Relaxed structures: amorphous Al82Zr13Ta5 oxide

A learned potential made each cell by melting and quenching, and DFT then relaxed it at 0 K.

A cell of the glass, with its volume free (Al32O63Ta2Zr5), relaxed in r2SCAN+rVV10:
102
Lattice="10.4645 0 0 0 10.4645 0 0 0 10.4645" pbc="T T T"
O 1.426 3.84 0.224
O 4.452 2.086 0.404
Al 4.46 0.386 0.489
O 5.989 4.039 0.479
Al 8.785 6.051 0.497
O 2.774 10.321 0.482
O 8.495 10.352 0.525
Al 8.152 1.581 0.743
O 3.403 7.793 0.813
O 8.722 7.854 0.801
Zr 6.885 8.992 0.75
Al 9.927 9.222 0.783
O 0.413 0.352 1.224
O 9.574 2.62 1.356
O 10.309 5.684 1.436
Al 2.338 4.424 1.581
Al 5.508 2.88 1.67
O 5.881 7.455 1.707
Al 2.468 9.041 1.678
O 0.807 8.394 1.828
O 6.839 1.626 1.893
O 5.2 10.185 1.928
O 7.866 5.342 1.978
O 3.773 3.639 2.212
Al 4.036 7.056 2.291
O 2.384 6.016 2.43
Al 0.714 6.757 2.54
Ta 0.372 1.517 2.75
Al 6.637 6.277 2.793
O 7.589 9.428 2.841
O 1.19 3.546 3.012
Zr 9.397 4.371 2.978
Al 6.397 0.278 3.168
O 3.318 8.479 3.216
O 5.908 3.427 3.32
O 4.952 5.966 3.344
O 1.97 0.636 3.427
Al 4.481 4.343 3.634
O 10.063 0.043 3.824
O 10.124 6.062 3.837
O 9.536 2.368 3.886
O 7.254 6.85 4.375
Al 7.332 8.61 4.414
O 5.722 9.408 4.495
O 7.077 1.363 4.584
O 8.159 4.343 4.59
O 0.808 8.093 4.558
Al 6.886 3.132 4.693
Al 1.827 3.957 4.704
Al 4.136 8.785 4.749
Ta 1.214 9.877 4.808
O 3.549 4.012 4.996
O 1.548 5.563 5.365
Al 0.121 6.651 5.493
Zr 8.823 0.709 5.563
O 8.359 9.282 5.642
O 3.019 9.857 5.63
O 1.476 2.643 5.735
Al 7.502 5.59 5.819
O 6.088 4.247 5.854
O 4.015 7.387 5.902
O 0.424 0.116 6.317
O 9.244 5.903 6.407
Al 2.569 6.469 6.493
O 4.342 1.665 6.704
Zr 4.347 3.595 6.946
O 9.494 2.081 6.99
O 6.748 6.84 7.043
O 1.128 7.426 7.005
Al 3.697 0.133 7.128
Al 5.167 7.67 7.274
O 5.111 9.488 7.31
O 7.319 0.887 7.381
Zr 1.083 2.026 7.511
O 3.125 5.243 7.564
O 7.983 4.13 7.794
Al 8.068 2.344 7.98
Al 9.509 5.045 8.056
O 0.546 4.086 8.208
O 2.323 0.369 8.254
Al 6.466 10.125 8.289
O 5.592 3.795 8.54
Al 7.733 7.172 8.519
O 3.009 3.076 8.651
O 9.492 6.794 8.734
Al 0.594 7.625 8.693
O 4.5 7.344 8.775
O 7.37 8.781 8.962
Al 2.092 4.633 9.059
O 1.704 6.478 9.429
O 0.338 1.67 9.466
Al 7.1 4.27 9.54
O 7.805 2.393 9.703
O 0.451 9.132 9.655
O 7.279 6.072 9.794
Al 1.372 0.232 9.854
Al 4.461 3.56 9.884
O 9.149 4.526 9.939
Al 3.401 6.755 9.889
O 5.712 10.306 9.88
Al 10.336 3.23 10.251
O 3.521 5.038 10.372

A cell of the glass, with its volume free (Al32O63Ta2Zr5), relaxed in r2SCAN+rVV10:
102
Lattice="10.3347 0 0 0 10.3347 0 0 0 10.3347" pbc="T T T"
Al 5.494 4.187 0.046
O 3.798 1.959 0.199
O 6.752 5.392 0.206
O 0.407 8.116 0.198
O 4.851 8.04 0.336
Al 6.369 8.921 0.272
O 7.258 2.209 0.782
O 7.553 7.512 0.966
Al 10.271 1.779 1.075
O 2.996 6.725 1.099
O 9.795 3.489 1.26
Al 2.989 0.876 1.444
O 2.463 3.921 1.354
O 5.222 4.333 1.795
Zr 9.523 7.416 1.799
O 6.831 9.844 1.75
Al 3.906 8.083 1.892
O 1.282 1.019 1.973
Al 7.406 1.159 2.143
Al 2.168 5.53 2.077
O 8.795 5.573 2.181
O 3.901 9.855 2.192
Zr 6.778 5.794 2.251
O 9.16 1.214 2.489
Al 3.895 3.568 2.68
O 0.816 6.452 2.687
O 3.673 1.867 2.782
O 5.463 7.456 2.814
Al 9.209 4.011 2.863
O 0.251 8.95 3.106
Al 0.214 0.387 3.289
O 8.025 7.54 3.35
Al 6.802 8.867 3.257
O 7.475 3.959 3.416
O 6.276 1.441 3.534
O 2.929 4.865 3.507
Al 4.57 0.556 3.563
O 2.974 7.817 3.58
Al 1.245 7.72 3.969
O 10.286 3.595 4.096
O 4.838 3.549 4.343
O 5.422 9.4 4.286
O 8.036 9.732 4.271
Al 4.531 7.661 4.418
O 0.66 0.98 4.879
Ta 6.55 2.962 4.874
O 4.796 5.999 4.989
Al 8.584 8.102 5.029
O 10.203 7.246 5.108
O 3.719 0.558 5.173
Ta 3.292 4.598 5.411
O 8.353 1.99 5.511
Al 10.106 2.669 5.547
Al 8.059 0.265 5.777
O 2.45 2.967 5.751
O 7.179 7.38 5.773
O 2.004 5.864 5.967
O 4.439 8.179 6.096
Al 4.935 9.918 6.095
O 6.98 4.336 6.202
O 1.869 8.854 6.235
O 5.682 1.996 6.332
Al 0.3 5.994 6.309
Zr 2.135 0.949 6.391
O 9.145 9.336 6.406
O 9.758 4.514 6.545
O 6.606 10.044 6.688
Zr 5.859 6.345 6.76
O 4.409 4.516 7.009
Al 0.312 8.76 7.035
O 0.349 1.988 7.117
Al 8.249 4.53 7.419
Al 3.258 8.213 7.442
Al 4.883 2.931 7.544
O 0.06 7.119 7.691
O 3.774 9.99 7.657
O 3.405 2.08 8.117
O 7.47 5.938 8.083
O 4.685 7.14 8.221
O 0.73 10.049 8.223
Al 7.071 9.97 8.352
O 8.207 1.026 8.455
Al 10.07 1.26 8.618
O 8.648 3.577 8.901
O 2.36 7.507 8.865
O 5.931 3.116 8.969
O 7.403 8.461 9.14
Al 3.986 0.599 9.233
Al 0.723 6.778 9.321
Al 7.45 2.333 9.432
O 1.183 5.033 9.449
O 5.747 0.068 9.485
O 0.658 2.52 9.715
Zr 2.561 3.465 9.72
O 4.033 4.935 9.682
Al 7.745 6.674 9.661
Al 3.833 6.796 9.765
Al 9.943 4.263 9.985
O 9.425 6.066 10.045
Al 0.984 9.665 9.978
O 2.626 10.194 10.229
O 9.941 0.423 10.302

A cell of the glass, with its volume free (Al32O63Ta2Zr5), relaxed in r2SCAN+rVV10:
102
Lattice="10.3236 0 0 0 10.3236 0 0 0 10.3236" pbc="T T T"
Al 7.874 0.464 0.106
O 2.76 3.987 0.093
O 7.981 6.6 0.291
O 4.391 7.195 0.291
O 5.904 3.629 0.526
Zr 4.447 5.175 0.483
Al 5.234 9.95 0.559
Al 7.272 4.943 0.687
O 0.483 2.992 0.909
O 9.558 0.673 1.034
Al 0.426 6.941 1.007
O 6.928 9.425 0.959
O 1.722 8.174 1.095
Al 0.563 9.739 1.091
Al 7.964 8.061 1.196
O 9.677 8.38 1.18
Al 9.14 2.516 1.604
Al 1.749 4.193 1.628
O 4.903 0.998 1.695
Al 5.91 2.416 1.74
Al 3.285 7.578 1.723
O 8.429 4.197 1.756
O 2.981 5.742 1.805
O 6.044 5.744 1.755
O 4.373 8.979 2.03
O 7.492 1.668 2.07
O 0.455 5.577 2.281
O 1.26 0.122 2.594
O 7.761 7.667 2.924
O 2.397 3.164 3.011
Al 4.686 10.276 3.138
Al 6.597 6.379 3.241
O 9.845 2.914 3.265
O 5.463 3.056 3.311
Al 9.313 4.664 3.251
O 2.589 7.74 3.536
Al 7.454 0.988 3.739
Al 1.474 9.12 3.682
O 0.109 8.025 3.874
O 8.875 0.04 4.034
Zr 1.056 1.815 4.035
O 3.646 0.93 4.127
Al 3.844 2.749 4.078
O 7.525 5.084 4.077
Al 8.781 8.614 4.06
O 5.239 6.869 4.161
O 6.105 10.22 4.205
Al 1.091 6.505 4.341
O 9.932 5.528 4.744
Al 6.392 3.722 4.844
O 2.606 5.516 4.812
O 7.51 2.295 4.932
O 1.533 10.162 5.104
Ta 3.757 7.153 5.214
O 4.622 3.822 5.393
O 2.532 2.449 5.503
O 8.159 7.929 5.55
O 4.094 9.042 5.561
O 10.32 2.289 5.694
Al 3.149 0.46 5.905
O 1.669 7.547 5.935
Al 8.741 1.385 6.114
Al 2.908 4.152 6.073
Zr 8.302 5.949 6.1
Al 5.761 9.884 6.072
O 6.726 4.754 6.392
O 7.365 0.223 6.568
Al 0.88 9.265 6.607
O 4.452 6.312 6.742
O 9.68 10.201 6.682
O 4.711 0.835 6.784
O 1.39 4.607 6.881
Al 0.022 3.423 7.151
O 8.728 2.628 7.404
O 6.085 8.682 7.422
O 2.257 10.093 7.4
Al 5.287 4.558 7.483
O 9.535 5.161 7.525
Ta 8.249 8.961 7.473
O 10.197 8.064 7.57
O 3.6 3.967 7.734
Zr 1.122 6.458 7.796
O 7.924 7.014 7.913
O 6.013 2.969 8.093
Al 5.165 1.474 8.395
O 2.716 7.277 8.503
O 0.912 2.648 8.562
Zr 4.676 7.547 8.595
Al 7.662 3.007 8.698
Al 2.605 3.127 8.904
O 5.35 5.604 8.973
Al 2.72 0.053 9.053
O 3.519 1.638 9.077
Al 8.796 6.003 9.094
O 8.427 9.646 9.162
O 7.901 4.547 9.4
O 4.156 9.473 9.526
O 6.185 0.84 9.713
O 0.186 6.24 9.71
O 8.586 2.111 9.93
O 1.248 0.27 9.976
Al 0.168 1.763 9.961

A cell of the glass, with its volume free (Al32O63Ta2Zr5), relaxed in r2SCAN+rVV10:
102
Lattice="10.4881 0 0 0 10.4881 0 0 0 10.4881" pbc="T T T"
Zr 4.693 4.103 0.091
O 6.093 5.616 0.228
O 8.896 5.244 0.282
O 6.795 0.397 0.421
O 5.918 8.579 0.429
Al 7.72 9.23 0.419
Al 5.191 10.134 0.362
O 9.399 9.839 0.896
O 1.383 0.077 0.989
Al 6.962 2.026 1.006
O 2.228 7.169 1.033
Al 9.968 1.024 1.129
O 8.008 7.566 1.127
Zr 0.752 8.681 1.178
Al 2.713 1.162 1.304
Al 6.204 7.062 1.347
O 0.758 3.446 1.417
O 4.154 0.231 1.663
O 5.51 2.759 1.72
O 8.485 2.015 1.823
O 3.729 4.611 1.802
Al 8.65 5.982 1.958
Al 3.031 6.199 2.326
O 4.645 7.145 2.268
O 2.816 2.255 2.74
O 0.145 1.498 2.798
O 7.031 6.108 2.777
O 10.057 6.616 2.901
Al 1.373 3.185 3.013
Al 4.383 3.168 3.033
O 9.005 4.452 3.111
O 1.136 8.696 3.109
O 6.325 9.954 3.149
Al 4.758 0.194 3.322
Al 9.174 2.701 3.346
O 1.794 5.018 3.477
O 9.277 9.563 3.681
Al 4.585 7.929 3.827
Al 10.424 5.156 4.041
Al 10.071 8.003 4.008
O 3.722 9.451 4.045
Al 10.217 0.45 4.131
O 4.82 1.726 4.182
O 3.148 6.956 4.237
O 4.503 4.383 4.347
O 0.25 3.32 4.432
Al 7.18 6.567 4.446
O 8.772 1.461 4.641
Al 2.125 8.821 4.708
Zr 7.458 9.494 4.707
O 6.01 7.829 4.789
O 8.524 7.583 4.884
Al 3.061 5.318 4.969
O 1.109 10.41 5.041
O 0.783 7.648 5.286
O 7.03 5.357 5.677
O 6.303 0.18 5.897
Al 5.132 1.468 5.909
Al 5.47 4.556 5.871
O 10.009 5.457 5.891
O 2.025 4.449 6.071
Al 8.606 1.533 6.504
O 5.826 2.982 6.502
O 8.76 3.344 6.502
O 2.648 9.052 6.507
O 8.598 10.115 6.536
O 4.155 5.467 6.576
Zr 0.365 3.48 6.73
Al 0.338 6.877 6.814
O 10.413 1.521 6.91
Al 8.343 5.038 6.887
O 3.937 1.012 7.077
Zr 0.849 10.209 7.062
O 0.019 8.485 7.613
Al 2.86 4.912 7.701
Al 7.126 10.114 7.688
O 5.587 9.176 7.832
O 7.407 1.404 7.935
O 1.567 6.222 7.943
O 9.133 6.413 8.066
Ta 3.763 9.482 8.053
O 2.112 3.199 8.223
O 7.177 4.599 8.202
Al 6.458 2.875 8.259
O 2.056 0.311 8.474
O 10.211 4.116 8.629
Al 3.349 1.737 8.669
Al 9.29 8.089 8.771
O 4.763 2.886 8.897
O 7.997 9.177 9.068
O 3.091 8.142 9.159
O 3.568 5.319 9.356
O 4.252 0.275 9.534
Al 10.143 5.732 9.542
Al 2.338 6.612 9.733
Al 7.448 4.81 9.923
O 10.285 1.844 10.082
O 6.909 3.146 10.127
Ta 0.994 3.278 10.055
O 10.384 7.512 10.054
O 1.185 5.249 10.255
O 2.765 2.338 10.444

A cell of the glass, with its volume free (Al32O63Ta2Zr5), relaxed in r2SCAN+rVV10:
102
Lattice="10.4053 0 0 0 10.4053 0 0 0 10.4053" pbc="T T T"
O 2.201 1.219 0.226
Al 6.096 6.636 0.19
O 5.192 8.16 0.203
Al 9.031 3.145 0.458
O 4.821 5.468 0.522
Zr 1.832 9.383 0.459
O 0.458 2.869 0.557
Al 3.974 1.317 0.742
O 10.307 5.884 0.712
O 2.414 4.9 0.991
O 3.722 9.906 1.118
O 7.481 6.804 1.246
Al 9.237 7.274 1.179
Al 7.227 0.548 1.472
O 8.167 2.057 1.575
O 0.404 8.324 1.613
O 8.731 9.961 1.661
Al 1.562 1.997 1.784
Al 0.663 4.594 1.808
O 2.918 7.479 1.832
Al 3.746 5.817 1.914
Al 4.506 8.514 1.977
O 9.316 4.083 2.078
O 5.844 1.226 2.411
O 3.334 1.91 2.372
O 6.266 9.228 2.51
O 5.235 6.916 2.616
O 1.306 0.414 2.682
Al 1.405 7.351 2.778
Al 7.059 7.587 2.8
O 1.194 3.232 2.982
O 8.886 7.77 3.012
O 6.733 3.861 3.181
O 1.103 5.717 3.188
O 3.955 4.709 3.289
Zr 9.941 9.652 3.323
Ta 8.392 2.991 3.376
Zr 4.954 2.955 3.579
O 3.869 9.425 3.597
Al 2.86 0.609 3.74
Al 5.446 10.368 3.736
O 8.989 1.114 3.915
O 1.188 8.463 4.085
O 4.41 1.278 4.521
O 6.973 7.038 4.509
O 9.456 4.011 4.601
Zr 5.186 5.987 4.586
O 3.531 7.051 4.747
Zr 1.272 4.268 4.76
Al 2.669 8.614 5.059
O 8.903 9.37 5.07
O 6.339 10.089 5.225
O 7.357 2.273 5.273
Al 8.489 7.648 5.296
Al 8.003 0.526 5.413
O 5.338 4.021 5.418
O 2.339 10.398 5.404
O 2.348 2.72 5.593
O 9.686 6.47 5.646
Al 9.334 4.89 6.186
O 2.448 5.161 6.288
Al 6.604 3.354 6.447
Al 2.723 1.279 6.554
O 5.217 6.539 6.567
O 0.307 3.965 6.662
O 2.639 8.053 6.772
Al 3.438 6.472 6.853
Al 5.831 10.39 6.903
O 7.79 4.574 7.003
O 7.848 7.823 7.033
O 7.577 0.472 7.232
O 4.396 1.03 7.212
Al 1.932 3.696 7.366
Al 6.25 7.438 7.614
O 0.041 8.903 7.573
O 1.657 1.857 7.939
O 5.481 8.998 7.962
O 6.388 2.596 8.091
O 3.674 3.511 8.065
Al 9.246 7.83 8.142
Al 1.636 8.551 8.085
O 9.529 6.05 8.436
O 3.706 6.161 8.621
Al 7.759 1.516 8.663
Al 4.723 2.161 8.669
Al 7.968 5.173 8.691
O 1.562 4.584 8.986
O 6.692 6.385 8.956
O 2.84 9.457 9.052
O 9.331 2.109 9.175
Al 0.717 1.678 9.472
Al 0.573 5.963 9.502
O 1.339 7.536 9.509
Al 4.58 9.402 9.491
O 4.959 0.708 9.737
Ta 3.457 4.646 9.702
O 8.934 8.175 9.912
O 7.515 0.362 10.036
O 7.941 4.17 10.028
O 0.237 10.392 10.008
O 4.333 2.94 10.341
Al 9.02 9.859 10.332

A cell of the glass, with its volume free (Al32O63Ta2Zr5), relaxed in r2SCAN+rVV10:
102
Lattice="10.3248 0 0 0 10.3248 0 0 0 10.3248" pbc="T T T"
O 1.903 4.315 0.264
O 9.086 4.35 0.278
O 9.8 9.957 0.403
O 4.43 5.674 0.575
O 8.385 1.542 0.664
Al 7.851 3.188 0.697
Al 2.687 5.79 0.807
O 9.273 7.184 0.836
O 1.02 1.897 0.937
O 7.108 5.969 0.932
Zr 0.595 8.281 1.035
O 5.655 1.176 1.268
Al 2.42 0.558 1.637
O 3.633 9.563 1.646
Al 0.956 3.569 1.764
Al 8.727 5.504 1.763
Al 5.671 5.674 1.903
O 7.572 9.353 2.146
O 0.105 5.105 2.244
Zr 9.441 0.811 2.319
O 7.719 3.88 2.263
O 2.694 6.752 2.331
O 0.971 10.065 2.372
Al 6.387 0.28 2.6
O 3.283 1.803 2.609
O 2.347 4.297 2.793
O 5.317 4.247 2.923
O 5.648 7.184 2.87
O 0.501 7.68 3.007
Zr 3.919 8.406 3.107
O 10.232 2.542 3.163
Al 1.283 5.994 3.218
Al 7.289 7.951 3.218
O 8.193 6.408 3.316
O 7.5 1.445 3.386
Al 6.836 3.167 3.649
Ta 3.7 3.247 3.679
O 5.396 9.742 3.783
Al 0.772 9.176 3.986
O 9.542 10.099 4.114
O 2.555 9.473 4.174
O 5.401 2.6 4.723
O 8.12 3.921 4.743
Al 9.629 2.913 4.818
O 1.168 5.561 4.878
Al 8.024 5.658 4.902
O 7.447 8.556 4.901
O 2.592 2.767 5.11
Al 8.293 0.117 5.401
O 3.715 5.053 5.401
Al 5.869 9.137 5.512
O 4.252 8.23 5.57
O 0.931 8.293 5.564
O 6.592 6.144 5.768
O 8.949 1.694 5.927
Al 2.864 9.538 5.918
O 6.561 0.389 5.967
O 9.176 6.339 6.029
O 0.418 3.33 6.148
Al 2.045 4.429 6.118
Al 0.551 6.668 6.12
O 1.31 0.379 6.175
Al 5.348 1.616 6.21
O 3.802 0.717 6.432
Zr 4.752 6.308 6.462
Al 2.28 1.832 6.643
O 9.018 9.463 6.711
Al 0.437 9.35 6.966
Zr 8.18 7.696 7.217
O 6.187 8.417 7.241
O 1.617 5.86 7.267
Al 9.634 2.478 7.441
O 2.733 3.421 7.478
O 5.563 2.462 7.722
O 2.376 8.982 7.675
O 8.275 3.64 7.891
O 0.203 7.835 7.931
Al 6.56 3.795 8.222
O 5.711 5.311 8.166
O 3.758 6.872 8.294
Al 1.963 7.234 8.364
O 1.869 1.339 8.503
O 9.642 1.009 8.592
O 0.321 3.49 8.678
O 8.409 6.225 8.729
Al 6.114 9.211 8.847
Al 2.879 10.203 8.847
Al 9.333 4.688 8.922
O 6.821 0.528 9.099
Al 2.108 3.221 9.134
O 4.569 10.183 9.12
O 8.031 8.767 9.155
Al 5.015 6.366 9.397
Al 8.436 0.18 9.657
Al 0.612 0.888 9.823
Ta 5.306 1.652 9.833
O 3.609 2.376 9.931
O 5.976 7.742 9.851
O 6.457 3.286 9.952
Al 7.778 7.233 10.146
O 1.818 7.064 10.157
O 1.888 9.974 10.287
